Relaxed structures: Im-3m Mo(110) on F-43m BeTe(110)

6 cells of Mo(110) on 2 of BeTe(110), with [1-1-1] along [001]; the film is strained by +3.5% and +3.5% in the plane and −2.8% along its normal. The learned potential PET-MAD placed the film on the substrate, for up to three pairs of terminations. DFT then relaxed up to 6 Å on each side of the interface, with the rest of the substrate held and the rest of the film rigid, and the same atoms of each slab alone.

The interface (Be20Mo36Te20), relaxed in r2SCAN+rVV10:
76
Lattice="0 5.6448 0 -7.983 0 0 0 0 44.8" pbc="T T F"
Te -7.978 1.301 6.98
Te -3.986 1.301 6.98
Be -5.982 2.413 7.621
Be -1.99 2.413 7.621
Be -7.981 0.013 9.061
Be -3.989 0.013 9.061
Te -5.985 4.237 9.144
Te -1.993 4.237 9.144
Te -7.981 1.399 11.108
Te -3.989 1.399 11.108
Be -5.985 2.812 11.135
Be -1.994 2.812 11.135
Be -3.991 0 13.105
Be 0 0 13.105
Te -5.987 4.234 13.105
Te -1.996 4.234 13.105
Te -3.991 1.411 15.101
Te 0 1.411 15.101
Be -5.987 2.822 15.101
Be -1.996 2.822 15.101
Be -3.991 0 17.097
Be 0 0 17.097
Te -5.987 4.234 17.097
Te -1.996 4.234 17.097
Te -3.991 1.411 19.092
Te 0 1.411 19.092
Be -5.987 2.822 19.092
Be -1.996 2.822 19.092
Te -1.983 4.282 21.03
Be -7.967 0.011 21.101
Te -6.006 4.222 21.084
Be -4.011 5.633 21.095
Be -1.94 2.742 22.83
Te -3.978 1.468 23.052
Be -6.005 2.816 23.073
Te -0.018 1.318 23.182
Te -1.69 3.778 25.044
Te -5.895 4.37 25.041
Be -1.238 0.6 25.44
Be -3.663 1.13 25.46
Mo -7.76 4.107 27.06
Mo -5.128 0.292 27.198
Mo -7.696 1.321 27.234
Mo -2.387 2.219 27.169
Mo -5.043 2.942 27.19
Mo -2.506 5.128 27.234
Mo -1.069 0.319 29.276
Mo -6.429 2.235 29.291
Mo -1.111 3.163 29.316
Mo -3.762 4.068 29.301
Mo -6.423 5.01 29.308
Mo -3.765 1.244 29.361
Mo -2.42 2.189 31.445
Mo -5.105 0.321 31.452
Mo -7.752 1.263 31.477
Mo -5.096 3.138 31.469
Mo -7.759 4.087 31.452
Mo -2.434 5.019 31.468
Mo -1.101 0.32 33.617
Mo -3.762 1.26 33.617
Mo -6.423 2.201 33.617
Mo -1.101 3.142 33.617
Mo -3.762 4.083 33.617
Mo -6.423 5.024 33.617
Mo -5.09 0.32 35.806
Mo -7.752 1.261 35.806
Mo -2.429 2.201 35.806
Mo -5.09 3.142 35.806
Mo -7.752 4.083 35.806
Mo -2.429 5.024 35.806
Mo -1.097 0.318 37.834
Mo -3.758 1.259 37.834
Mo -6.419 2.2 37.834
Mo -1.097 3.141 37.834
Mo -3.758 4.081 37.834
Mo -6.419 5.022 37.834

The strained slab of Im-3m Mo(110) alone (Mo36), relaxed in r2SCAN+rVV10:
36
Lattice="0 5.6448 0 -7.983 0 0 0 0 24" pbc="T T F"
Mo -5.095 0.327 6.711
Mo -7.756 1.268 6.711
Mo -2.434 2.208 6.711
Mo -5.095 3.149 6.711
Mo -7.756 4.09 6.711
Mo -2.434 5.031 6.711
Mo -1.103 0.327 8.725
Mo -3.764 1.267 8.725
Mo -6.425 2.208 8.725
Mo -1.103 3.149 8.725
Mo -3.764 4.09 8.725
Mo -6.425 5.031 8.725
Mo -5.095 0.327 10.915
Mo -7.756 1.268 10.915
Mo -2.434 2.208 10.915
Mo -5.095 3.149 10.915
Mo -7.756 4.09 10.915
Mo -2.434 5.031 10.915
Mo -1.105 0.327 13.067
Mo -3.765 1.268 13.067
Mo -6.426 2.208 13.067
Mo -1.105 3.149 13.067
Mo -3.765 4.09 13.067
Mo -6.426 5.031 13.067
Mo -5.094 0.327 15.256
Mo -7.755 1.268 15.256
Mo -2.433 2.209 15.256
Mo -5.094 3.15 15.256
Mo -7.755 4.09 15.256
Mo -2.433 5.031 15.256
Mo -1.101 0.326 17.284
Mo -3.762 1.266 17.284
Mo -6.423 2.207 17.284
Mo -1.101 3.148 17.284
Mo -3.762 4.089 17.284
Mo -6.423 5.03 17.284
